Relaxed crystal structures

TmFe3Si2 (Pmmn), relaxed in r2SCAN:
{"group": "Pmmn", "origin": 2, "cell": {"a": 11.26, "b": 3.489, "c": 13.128}, "sites": [["Tm", "4f", 0.574, 0.25, 0.7955], ["Tm", "2b", 0.25, 0.75, 0.466], ["Fe", "2a", 0.25, 0.25, 0.2929], ["Fe", "2a", 0.25, 0.25, 0.8278], ["Fe", "4f", 0.6278, 0.25, 0.3016], ["Fe", "4f", 0.4488, 0.25, 0.564], ["Fe", "2b", 0.25, 0.75, 0.0013], ["Fe", "4f", 0.4191, 0.25, 1.0037], ["Si", "2a", 0.25, 0.25, 0.1194], ["Si", "4f", 0.597, 0.25, 0.1195], ["Si", "4f", 0.4293, 0.25, 0.3791], ["Si", "2a", 0.25, 0.25, 0.6376]]}
